Relaxed surfaces of Ag8GeS6 (Pna21)

Miller indices refer to the conventional cell with roughly a = 15.3 Å, b = 7.6 Å, c = 10.7 Å. A slab's termination, or an adsorbate's site, needn't be the most stable one. Unless it was free, the lattice is the bulk crystal's, which may come from another functional.

A (010) slab (64 Ag, 8 Ge and 48 S atoms), relaxed in r2SCAN with the first 52 atoms held:
120
Lattice="10.6129 0 0 0 15.1854 0 0 0 29.4773" pbc="T T F"
Ag 0.19 6.56 11.528
Ag 7.382 6.211 11.789
Ag 7.317 11.683 11.922
Ag 9.639 3.943 12
S 9.215 13.458 12.3
Ag 8.882 0.9 12.737
S 2.39 3.948 12.702
Ge 3.716 5.721 12.726
S 2.437 7.536 12.695
S 6.447 9.421 12.712
Ag 3.94 9.611 12.721
S 6.447 1.829 13.018
Ag 3.94 2.018 13.009
Ag 8.882 8.493 12.994
S 2.39 11.54 13.029
Ge 3.716 13.313 13.005
S 2.437 15.128 13.035
S 9.215 5.865 13.431
Ag 9.639 11.535 13.731
Ag 7.317 4.091 13.808
Ag 7.382 13.804 13.941
Ag 0.19 14.153 14.202
S 5.035 5.652 14.528
Ag 6.512 7.797 14.607
S 10.36 1.848 14.694
Ag 6.2 10.984 14.699
Ag 0.893 4.202 14.779
S 5.053 13.337 14.784
Ag 1.205 7.388 14.87
S 10.341 9.533 14.949
Ag 5.496 1.032 15.275
Ag 2.076 1.381 15.536
Ag 4.333 3.65 15.747
Ag 2.01 11.095 15.669
S 3.909 9.32 16.047
S 7.743 0.057 16.442
S 7.696 3.645 16.449
Ge 9.022 1.872 16.472
Ag 3.576 6.693 16.484
Ag 9.246 13.167 16.468
S 1.14 13.357 16.459
Ag 3.576 14.285 16.74
Ag 9.246 5.575 16.756
S 1.14 5.764 16.765
S 7.743 7.65 16.782
Ge 9.022 9.465 16.752
S 7.696 11.238 16.775
S 3.909 1.727 17.178
Ag 4.333 11.243 17.477
Ag 2.01 3.502 17.555
Ag 2.076 8.974 17.688
Ag 5.496 8.625 17.949
S 10.02 2.133 6.787
S 10.027 9.524 7.345
Ag 0.414 4.112 7.746
Ag 1.46 1.389 7.789
Ag 0.668 11.473 8.029
Ag 0.555 7.576 8.11
Ag 5.519 0.962 8.598
S 3.839 9.458 8.572
S 7.722 0.057 8.698
Ge 8.842 1.976 8.664
S 1.015 13.766 8.716
S 7.563 3.777 8.798
Ag 9.232 13.122 9.203
S 3.332 1.456 9.264
S 1.288 5.674 9.328
Ag 9.161 5.701 9.31
Ge 8.86 9.551 9.268
S 7.551 11.325 9.33
Ag 3.347 7.169 9.425
S 7.65 7.697 9.4
Ag 3.266 13.953 9.698
Ag 4.368 3.551 9.87
Ag 1.87 9.562 9.948
Ag 4.373 11.338 9.967
Ag 1.609 3.259 10.336
Ag 5.529 8.817 10.358
S 10.081 1.926 10.616
S 4.996 5.706 10.883
Ag 0.915 12.105 10.907
S 10.298 9.607 11.037
Ag 0.935 15.029 10.99
Ag 6.69 0.175 11.072
Ag 6.892 3.271 11.089
S 5.089 13.304 11.238
S 10.396 1.882 18.239
S 4.992 5.578 18.44
Ag 1.585 11.914 18.389
Ag 1.383 15.01 18.405
Ag 6.241 0.156 18.487
Ag 6.221 3.081 18.57
S 10.302 9.48 18.594
S 4.774 13.259 18.861
Ag 0.223 6.368 19.119
Ag 6.916 11.926 19.141
Ag 9.68 3.848 19.511
Ag 7.176 5.623 19.529
Ag 9.675 11.634 19.607
Ag 8.572 1.233 19.78
S 2.245 3.86 20.147
S 2.344 7.489 20.077
Ag 8.653 8.017 20.052
S 6.595 9.511 20.149
Ge 3.553 5.634 20.21
Ag 3.855 9.484 20.167
S 8.638 13.73 20.214
Ag 3.926 2.063 20.275
S 2.256 11.408 20.68
S 6.322 1.419 20.762
Ge 3.535 13.209 20.813
S 2.415 15.129 20.78
S 9.145 5.727 20.905
Ag 0.212 14.224 20.879
Ag 5.975 3.712 21.449
Ag 5.862 7.609 21.367
Ag 5.72 11.073 21.731
Ag 6.767 13.796 21.688
S 4.721 5.662 22.132
S 4.714 13.052 22.69

A (210) slab (64 Ag, 8 Ge and 48 S atoms), relaxed in r2SCAN with the first 44 atoms held:
120
Lattice="10.6129 0 0 0 21.3357 0 0 0 26.2862" pbc="T T F"
S 9.215 18.533 10.999
Ag 4.333 15.33 11.091
Ag 7.382 7.753 11.605
S 7.696 14.833 11.587
S 5.035 17.611 11.63
S 2.437 20.239 11.649
S 10.341 12.337 11.69
S 10.36 1.424 11.807
S 7.696 3.936 11.82
S 5.053 6.829 11.877
S 2.437 9.332 11.89
Ag 0.19 7.818 12.036
Ag 4.333 3.446 12.323
Ag 2.01 13.954 12.274
Ag 8.882 10.223 12.351
Ag 8.882 20.71 12.533
Ag 6.2 13.194 12.887
S 6.447 0.233 12.985
Ag 9.246 5.525 12.956
Ag 3.94 0.362 13.125
S 1.14 5.666 13.083
Ag 1.205 18.606 13.093
S 6.447 10.686 13.203
Ag 9.246 15.99 13.161
Ag 6.512 19.082 13.193
Ag 3.94 10.827 13.33
S 1.14 16.119 13.301
Ag 0.893 3.159 13.399
Ag 3.576 16.978 13.753
Ag 3.576 6.129 13.936
Ag 7.317 2.398 14.012
Ag 9.639 12.906 13.963
Ag 5.496 8.534 14.25
S 7.743 7.02 14.396
S 10.36 9.523 14.409
S 2.39 12.417 14.467
S 5.053 14.928 14.48
S 5.035 4.015 14.596
S 7.743 17.449 14.638
S 2.39 1.519 14.699
Ag 2.076 8.599 14.681
S 10.341 20.077 14.656
Ag 9.639 1.022 15.195
S 3.909 19.155 15.287
S 6.424 5.338 7.124
S 6.085 15.962 7.191
Ag 5.874 18.257 7.939
Ag 8.593 4.764 7.982
Ag 4.417 5.958 8.215
Ag 6.488 13.834 8.234
Ag 3.9 16.196 8.194
Ag 6.39 3.117 8.293
S 9.847 14.581 8.587
Ag 7.269 7.122 8.816
S 5.104 9.073 9.096
Ag 4.497 11.38 9.121
S 7.716 11.975 9.128
S 2.294 17.801 9.053
S 5.075 20.231 9.122
Ag 1.479 14.225 9.152
S 7.782 1.305 9.275
S 10.441 3.868 9.253
S 2.427 6.748 9.308
Ag 9.561 16.755 9.501
Ag 6.721 16.283 9.722
Ag 9.987 6.193 9.939
S 3.568 13.437 9.852
S 3.908 2.978 9.972
S 9.16 8.469 10.132
Ag 7.241 19.562 10.123
Ge 8.912 13.417 10.292
Ge 3.712 18.949 10.344
Ag 5.897 4.972 10.375
Ge 9.008 2.662 10.497
Ge 3.716 8.059 10.529
Ag 0.196 20.327 10.519
Ag 5.54 1.188 10.708
Ag 6.585 10.439 10.74
Ag 2.072 4.69 10.884
Ag 2.224 11.557 10.878
Ag 1.416 16.563 10.944
Ag 2.063 1.765 10.98
Ag 7.369 14.587 15.306
Ag 6.722 21.125 15.342
Ag 7.53 4.795 15.408
Ag 7.379 11.663 15.402
Ag 1.279 5.913 15.547
Ag 0.234 15.164 15.578
Ge 9.022 8.293 15.757
Ge 3.702 13.69 15.789
Ag 5.503 17.361 15.767
Ag 0.591 11.381 15.911
Ge 9.019 18.739 15.942
Ge 3.605 2.935 15.994
S 3.854 7.883 16.154
Ag 1.935 18.126 16.163
Ag 4.68 10.16 16.347
S 9.215 13.374 16.314
S 8.874 2.915 16.434
Ag 1.414 0.069 16.564
Ag 4.254 20.933 16.785
S 7.733 9.604 16.979
S 5.135 12.484 17.034
S 2.476 15.048 17.012
Ag 6.785 2.127 17.134
S 2.41 4.377 17.159
Ag 9.803 4.972 17.165
S 10.41 7.28 17.191
S 10.381 17.457 17.164
S 7.6 19.887 17.234
Ag 1.962 9.23 17.471
S 4.54 1.771 17.699
Ag 1.084 13.235 17.993
Ag 9.207 0.157 18.092
Ag 1.181 2.518 18.052
Ag 9.724 10.395 18.072
Ag 3.287 11.588 18.304
Ag 0.567 19.431 18.347
S 0.779 0.39 19.095
S 1.118 11.015 19.162
